Relaxed surfaces of SbAsSe3 (C2)

Miller indices refer to the conventional cell with roughly a = 12.6 Å, b = 4.2 Å, c = 12.8 Å, beta = 125.0°. A slab's termination, or an adsorbate's site, needn't be the most stable one. Unless it was free, the lattice is the bulk crystal's, which may come from another functional.

A (100) slab (6 As, 6 Sb and 18 Se atoms), relaxed in r2SCAN+rVV10:
30
Lattice="4.2962 0 0 0 12.6252 0 0 0 27.5221" pbc="T T F"
Se 2.14 1.317 7.049
Se 2.22 8.419 7.283
Sb 0.452 3.192 7.798
As 0.695 6.709 8.094
Se 4.188 11.131 8.196
Se 2.055 4.951 9.069
As 2.868 9.451 9.337
Sb 2.561 0.269 9.386
Se 4.282 2.126 10.085
Se 0.13 7.765 10.185
Se 0.022 4.777 12.248
Se 0.106 11.71 12.289
Sb 2.553 6.581 12.967
As 2.843 10.041 13.179
Se 2.042 1.898 13.283
Se 4.19 8.344 14.239
As 0.695 0.201 14.343
Sb 0.404 3.661 14.555
Se 2.254 11.157 15.234
Se 2.17 5.465 15.274
Se 2.278 2.477 17.337
Se 2.134 8.116 17.437
Sb 0.413 9.973 18.136
As 0.72 0.791 18.185
Se 4.203 5.291 18.453
Se 2.04 11.737 19.326
As 2.843 3.533 19.428
Sb 2.6 7.05 19.724
Se 0.072 1.823 20.239
Se 4.288 8.925 20.473
